Relaxed structures from a DFT study of the etch step *AsH + HCl(g) → Cl (on 2 Ga) + *AsH-H (HCl splitting its H-Cl bond) on GaAs(100)-(2×2), ending in As dimers with one H each

They can include metastable forms and reference structures, such as a clean host or a free molecule. Learned potentials proposed many of the starting structures, and made any amorphous part.

A slab (As40Ga32H8), relaxed in r2SCAN+rVV10 with the first 36 atoms held:
80
Lattice="11.2952 0 0 0 11.2952 0 0 0 30" pbc="T T F"
H 3.93 3.989 6
H 10.189 4.482 6
H 9.578 9.637 6
H 4.541 10.13 6
As 6.582 0.918 7.049
As 1.889 1.906 7.049
As 0.935 6.565 7.049
As 7.537 7.554 7.049
As 3.645 3.647 7.444
As 10.473 4.824 7.444
As 9.293 9.295 7.444
As 4.826 10.472 7.444
Ga 2.819 0.202 8.573
Ga 5.653 2.621 8.573
Ga 0.199 2.83 8.589
Ga 2.625 5.642 8.589
Ga 8.466 5.85 8.573
Ga 0.005 8.269 8.573
Ga 5.847 8.477 8.589
Ga 8.273 11.289 8.589
As 9.883 1.412 9.899
As 7.059 4.236 9.864
As 4.236 7.059 9.899
As 1.412 9.883 9.864
As 4.236 1.412 10.125
As 9.883 7.059 10.125
As 1.412 4.236 10.158
As 7.059 9.883 10.158
Ga 0 0 11.434
Ga 5.648 0 11.434
Ga 2.824 2.824 11.434
Ga 8.471 2.824 11.434
Ga 0 5.648 11.434
Ga 5.648 5.648 11.434
Ga 2.824 8.471 11.434
Ga 8.471 8.471 11.434
As 4.288 4.193 12.84
As 9.831 4.28 12.839
As 9.935 9.84 12.838
As 4.183 9.928 12.838
As 1.452 1.362 12.852
As 7.018 1.463 12.852
As 7.101 7.009 12.852
As 1.37 7.11 12.853
Ga 8.494 0.002 14.111
Ga 11.272 2.823 14.112
Ga 2.847 5.651 14.112
Ga 5.625 8.469 14.112
Ga 5.649 2.85 14.402
Ga 8.469 5.624 14.402
Ga 0.003 8.497 14.402
Ga 2.821 11.271 14.401
As 1.411 4.237 15.438
As 7.059 9.883 15.438
As 9.883 1.412 15.476
As 4.236 7.061 15.477
As 4.235 1.412 15.869
As 7.059 4.237 15.908
As 9.884 7.061 15.87
As 1.412 9.884 15.908
Ga 11.263 0.242 17.098
Ga 8.503 2.583 17.099
Ga 2.582 2.858 17.065
Ga 0.241 5.614 17.069
Ga 5.615 5.89 17.099
Ga 2.855 8.231 17.1
Ga 8.231 8.508 17.067
Ga 5.888 11.261 17.067
As 10.482 3.644 18.22
As 3.635 4.826 18.217
As 4.833 9.295 18.22
As 9.285 10.474 18.219
As 7.543 0.911 18.627
As 0.929 1.913 18.625
As 1.895 6.56 18.628
As 6.575 7.563 18.626
H 10.163 3.991 19.656
H 3.953 4.475 19.653
H 4.512 9.638 19.657
H 9.602 10.123 19.655

A slab (As40ClGa32H9), relaxed in r2SCAN+rVV10 with the first 36 atoms held:
82
Lattice="11.2952 0 0 0 11.2952 0 0 0 30" pbc="T T F"
H 3.93 3.989 6
H 10.189 4.482 6
H 9.578 9.637 6
H 4.541 10.13 6
As 6.582 0.918 7.049
As 1.889 1.906 7.049
As 0.935 6.565 7.049
As 7.537 7.554 7.049
As 3.645 3.647 7.444
As 10.473 4.824 7.444
As 9.293 9.295 7.444
As 4.826 10.472 7.444
Ga 2.819 0.202 8.573
Ga 5.653 2.621 8.573
Ga 0.199 2.83 8.589
Ga 2.625 5.642 8.589
Ga 8.466 5.85 8.573
Ga 0.005 8.269 8.573
Ga 5.847 8.477 8.589
Ga 8.273 11.289 8.589
As 9.883 1.412 9.899
As 7.059 4.236 9.864
As 4.236 7.059 9.899
As 1.412 9.883 9.864
As 4.236 1.412 10.125
As 9.883 7.059 10.125
As 1.412 4.236 10.158
As 7.059 9.883 10.158
Ga 0 0 11.434
Ga 5.648 0 11.434
Ga 2.824 2.824 11.434
Ga 8.471 2.824 11.434
Ga 0 5.648 11.434
Ga 5.648 5.648 11.434
Ga 2.824 8.471 11.434
Ga 8.471 8.471 11.434
As 4.288 4.192 12.84
As 9.833 4.278 12.839
As 9.933 9.841 12.84
As 4.183 9.929 12.837
As 1.452 1.363 12.854
As 7.018 1.462 12.852
As 7.101 7.009 12.853
As 1.369 7.11 12.85
Ga 8.495 0.007 14.114
Ga 11.27 2.82 14.116
Ga 2.842 5.649 14.108
Ga 5.623 8.469 14.109
Ga 5.653 2.849 14.401
Ga 8.467 5.62 14.401
Ga 0.004 8.498 14.4
Ga 2.822 11.272 14.401
As 1.411 4.236 15.44
As 7.056 9.886 15.439
As 9.876 1.419 15.485
As 4.228 7.064 15.47
As 4.239 1.412 15.87
As 7.063 4.232 15.907
As 9.889 7.053 15.867
As 1.411 9.886 15.905
Ga 11.266 0.245 17.096
Ga 8.506 2.592 17.123
Ga 2.588 2.86 17.066
Ga 0.24 5.606 17.076
Ga 5.601 5.874 17.076
Ga 2.846 8.227 17.096
Ga 8.259 8.521 17.051
Ga 5.896 11.269 17.074
As 10.492 3.64 18.235
As 3.631 4.832 18.219
As 4.819 9.304 18.219
As 9.293 10.476 18.222
As 7.551 0.908 18.643
As 0.939 1.909 18.625
As 1.892 6.562 18.632
As 6.566 7.578 18.568
H 10.185 3.982 19.672
H 3.959 4.489 19.652
H 4.512 9.626 19.664
H 9.61 10.107 19.653
H 6.87 5.679 19.966
Cl 7.126 4.415 20.198

A slab (As40ClGa32H9), relaxed in r2SCAN+rVV10 with the first 36 atoms held:
82
Lattice="11.2952 0 0 0 11.2952 0 0 0 30" pbc="T T F"
H 3.93 3.989 6
H 10.189 4.482 6
H 9.578 9.637 6
H 4.541 10.13 6
As 6.582 0.918 7.049
As 1.889 1.906 7.049
As 0.935 6.565 7.049
As 7.537 7.554 7.049
As 3.645 3.647 7.444
As 10.473 4.824 7.444
As 9.293 9.295 7.444
As 4.826 10.472 7.444
Ga 2.819 0.202 8.573
Ga 5.653 2.621 8.573
Ga 0.199 2.83 8.589
Ga 2.625 5.642 8.589
Ga 8.466 5.85 8.573
Ga 0.005 8.269 8.573
Ga 5.847 8.477 8.589
Ga 8.273 11.289 8.589
As 9.883 1.412 9.899
As 7.059 4.236 9.864
As 4.236 7.059 9.899
As 1.412 9.883 9.864
As 4.236 1.412 10.125
As 9.883 7.059 10.125
As 1.412 4.236 10.158
As 7.059 9.883 10.158
Ga 0 0 11.434
Ga 5.648 0 11.434
Ga 2.824 2.824 11.434
Ga 8.471 2.824 11.434
Ga 0 5.648 11.434
Ga 5.648 5.648 11.434
Ga 2.824 8.471 11.434
Ga 8.471 8.471 11.434
As 4.287 4.193 12.839
As 9.832 4.279 12.84
As 9.935 9.84 12.838
As 4.184 9.928 12.839
As 1.453 1.361 12.852
As 7.018 1.464 12.851
As 7.101 7.009 12.852
As 1.37 7.11 12.851
Ga 8.495 0.004 14.109
Ga 11.273 2.822 14.113
Ga 2.844 5.649 14.11
Ga 5.624 8.467 14.113
Ga 5.649 2.848 14.401
Ga 8.468 5.624 14.402
Ga 0.006 8.499 14.4
Ga 2.822 11.271 14.403
As 1.412 4.236 15.44
As 7.057 9.888 15.436
As 9.883 1.412 15.477
As 4.229 7.061 15.475
As 4.235 1.413 15.871
As 7.061 4.233 15.906
As 9.891 7.057 15.866
As 1.413 9.883 15.909
Ga 11.27 0.247 17.098
Ga 8.506 2.584 17.103
Ga 2.585 2.862 17.071
Ga 0.249 5.616 17.075
Ga 5.597 5.871 17.087
Ga 2.85 8.226 17.105
Ga 8.264 8.53 17.05
Ga 5.89 11.266 17.072
As 10.484 3.646 18.22
As 3.632 4.826 18.231
As 4.829 9.299 18.217
As 9.292 10.485 18.223
As 7.544 0.913 18.634
As 0.931 1.915 18.63
As 1.895 6.561 18.642
As 6.579 7.571 18.568
H 10.16 3.991 19.656
H 3.964 4.488 19.665
H 4.526 9.607 19.666
H 9.604 10.117 19.655
H 5.634 7.081 20.673
Cl 4.781 6.834 21.634

A slab (As40ClGa32H9), relaxed in r2SCAN+rVV10 with the first 36 atoms held:
82
Lattice="11.2952 0 0 0 11.2952 0 0 0 30" pbc="T T F"
H 3.93 3.989 6
H 10.189 4.482 6
H 9.578 9.637 6
H 4.541 10.13 6
As 6.582 0.918 7.049
As 1.889 1.906 7.049
As 0.935 6.565 7.049
As 7.537 7.554 7.049
As 3.645 3.647 7.444
As 10.473 4.824 7.444
As 9.293 9.295 7.444
As 4.826 10.472 7.444
Ga 2.819 0.202 8.573
Ga 5.653 2.621 8.573
Ga 0.199 2.83 8.589
Ga 2.625 5.642 8.589
Ga 8.466 5.85 8.573
Ga 0.005 8.269 8.573
Ga 5.847 8.477 8.589
Ga 8.273 11.289 8.589
As 9.883 1.412 9.899
As 7.059 4.236 9.864
As 4.236 7.059 9.899
As 1.412 9.883 9.864
As 4.236 1.412 10.125
As 9.883 7.059 10.125
As 1.412 4.236 10.158
As 7.059 9.883 10.158
Ga 0 0 11.434
Ga 5.648 0 11.434
Ga 2.824 2.824 11.434
Ga 8.471 2.824 11.434
Ga 0 5.648 11.434
Ga 5.648 5.648 11.434
Ga 2.824 8.471 11.434
Ga 8.471 8.471 11.434
As 4.289 4.191 12.839
As 9.83 4.279 12.838
As 1.37 7.111 12.85
As 9.934 9.841 12.841
As 4.185 9.926 12.839
As 1.453 1.362 12.853
As 7.019 1.461 12.851
As 7.1 7.01 12.854
Ga 8.49 0.001 14.116
Ga 11.272 2.821 14.111
Ga 2.848 5.654 14.108
Ga 5.627 8.471 14.117
Ga 5.651 2.844 14.401
Ga 8.467 5.62 14.402
Ga 0.003 8.495 14.399
Ga 2.826 11.273 14.4
As 1.41 4.242 15.431
As 7.052 9.891 15.448
As 9.88 1.415 15.478
As 4.237 7.059 15.477
As 4.241 1.408 15.87
As 7.059 4.231 15.909
As 9.882 7.06 15.866
As 1.42 9.878 15.903
Ga 2.6 2.872 17.047
Ga 11.25 0.214 17.082
Ga 8.496 2.574 17.107
Ga 0.245 5.621 17.064
Ga 5.614 5.883 17.099
Ga 2.864 8.23 17.104
Ga 8.227 8.501 17.064
Ga 5.879 11.259 17.097
As 10.475 3.656 18.22
As 3.633 4.83 18.223
As 4.84 9.281 18.236
As 9.284 10.464 18.221
As 7.549 0.904 18.644
As 0.916 1.917 18.572
As 1.894 6.562 18.627
As 6.581 7.548 18.625
H 10.179 3.988 19.665
H 3.945 4.477 19.657
H 4.524 9.612 19.674
H 9.62 10.118 19.653
H 2.823 1.629 19.959
Cl 4.087 1.369 20.189

A slab (As40ClGa32H9), relaxed in r2SCAN+rVV10 with the first 36 atoms held:
82
Lattice="11.2952 0 0 0 11.2952 0 0 0 30" pbc="T T F"
H 3.93 3.989 6
H 10.189 4.482 6
H 9.578 9.637 6
H 4.541 10.13 6
As 6.582 0.918 7.049
As 1.889 1.906 7.049
As 0.935 6.565 7.049
As 7.537 7.554 7.049
As 3.645 3.647 7.444
As 10.473 4.824 7.444
As 9.293 9.295 7.444
As 4.826 10.472 7.444
Ga 2.819 0.202 8.573
Ga 5.653 2.621 8.573
Ga 0.199 2.83 8.589
Ga 2.625 5.642 8.589
Ga 8.466 5.85 8.573
Ga 0.005 8.269 8.573
Ga 5.847 8.477 8.589
Ga 8.273 11.289 8.589
As 9.883 1.412 9.899
As 7.059 4.236 9.864
As 4.236 7.059 9.899
As 1.412 9.883 9.864
As 4.236 1.412 10.125
As 9.883 7.059 10.125
As 1.412 4.236 10.158
As 7.059 9.883 10.158
Ga 0 0 11.434
Ga 5.648 0 11.434
Ga 2.824 2.824 11.434
Ga 8.471 2.824 11.434
Ga 0 5.648 11.434
Ga 5.648 5.648 11.434
Ga 2.824 8.471 11.434
Ga 8.471 8.471 11.434
As 7.028 1.452 12.847
As 4.287 4.193 12.848
As 9.858 4.268 12.837
As 9.933 9.841 12.836
As 4.196 9.9 12.837
As 1.44 1.399 12.854
As 7.065 7.022 12.857
As 1.367 7.114 12.851
Ga 2.84 5.656 14.113
Ga 8.498 11.293 14.122
Ga 0.013 2.869 14.184
Ga 5.575 8.431 14.188
Ga 8.472 5.627 14.334
Ga 2.818 11.272 14.33
Ga 5.666 2.834 14.387
Ga 11.291 8.504 14.401
As 7.057 9.863 15.448
As 9.901 1.414 15.485
As 1.443 4.322 15.549
As 4.143 7.027 15.587
As 4.264 1.347 15.806
As 7.127 4.209 15.845
As 9.845 7.042 15.809
As 1.43 9.928 15.842
Ga 2.657 2.792 16.988
Ga 5.678 5.815 17.015
Ga 0.005 0.241 17.088
Ga 8.534 2.573 17.112
Ga 8.233 8.469 17.059
Ga 5.898 11.231 17.08
Ga 0.182 5.708 17.157
Ga 2.758 8.298 17.184
Cl 4.272 4.185 18.161
As 4.828 9.25 18.25
As 9.312 10.447 18.213
As 10.527 3.651 18.252
As 7.565 0.89 18.63
As 1.004 1.937 18.613
As 0.995 7.463 18.635
As 6.549 7.483 18.613
H 9.63 10.102 19.648
H 10.207 3.938 19.701
H 4.567 9.597 19.698
H 3.547 6.422 19.925
H 1.962 4.933 20.012
As 2.148 6.357 20.513

A slab (As40ClGa32H9), relaxed in r2SCAN+rVV10 with the first 36 atoms held:
82
Lattice="11.2952 0 0 0 11.2952 0 0 0 30" pbc="T T F"
H 3.93 3.989 6
H 10.189 4.482 6
H 9.578 9.637 6
H 4.541 10.13 6
As 6.582 0.918 7.049
As 1.889 1.906 7.049
As 0.935 6.565 7.049
As 7.537 7.554 7.049
As 3.645 3.647 7.444
As 10.473 4.824 7.444
As 9.293 9.295 7.444
As 4.826 10.472 7.444
Ga 2.819 0.202 8.573
Ga 5.653 2.621 8.573
Ga 0.199 2.83 8.589
Ga 2.625 5.642 8.589
Ga 8.466 5.85 8.573
Ga 0.005 8.269 8.573
Ga 5.847 8.477 8.589
Ga 8.273 11.289 8.589
As 9.883 1.412 9.899
As 7.059 4.236 9.864
As 4.236 7.059 9.899
As 1.412 9.883 9.864
As 4.236 1.412 10.125
As 9.883 7.059 10.125
As 1.412 4.236 10.158
As 7.059 9.883 10.158
Ga 0 0 11.434
Ga 5.648 0 11.434
Ga 2.824 2.824 11.434
Ga 8.471 2.824 11.434
Ga 0 5.648 11.434
Ga 5.648 5.648 11.434
Ga 2.824 8.471 11.434
Ga 8.471 8.471 11.434
As 7.028 1.452 12.847
As 4.286 4.193 12.847
As 9.856 4.268 12.837
As 9.934 9.841 12.836
As 4.195 9.903 12.838
As 1.442 1.396 12.856
As 7.067 7.022 12.856
As 1.367 7.113 12.851
Ga 2.84 5.657 14.113
Ga 8.498 11.293 14.121
Ga 0.012 2.867 14.181
Ga 5.579 8.434 14.181
Ga 8.47 5.626 14.337
Ga 2.817 11.271 14.338
Ga 5.664 2.833 14.387
Ga 11.291 8.504 14.4
As 7.057 9.865 15.446
As 9.902 1.412 15.483
As 1.438 4.322 15.544
As 4.15 7.032 15.578
As 4.263 1.351 15.813
As 7.122 4.208 15.848
As 9.845 7.044 15.811
As 1.43 9.921 15.849
Ga 2.65 2.797 16.99
Ga 5.679 5.824 17.014
Ga 0.003 0.24 17.088
Ga 8.532 2.57 17.109
Ga 8.229 8.47 17.06
Ga 5.897 11.229 17.083
Ga 0.172 5.698 17.155
Ga 2.768 8.289 17.183
Cl 4.23 4.234 18.167
As 4.83 9.252 18.25
As 9.311 10.447 18.212
As 10.517 3.647 18.251
As 7.565 0.89 18.631
As 0.998 1.938 18.615
As 6.55 7.486 18.616
As 1.05 7.4 18.653
H 9.631 10.102 19.647
H 10.193 3.936 19.698
H 4.565 9.597 19.697
H 1.79 4.818 20.068
As 2.383 6.194 20.329
H 1.336 6.485 21.397
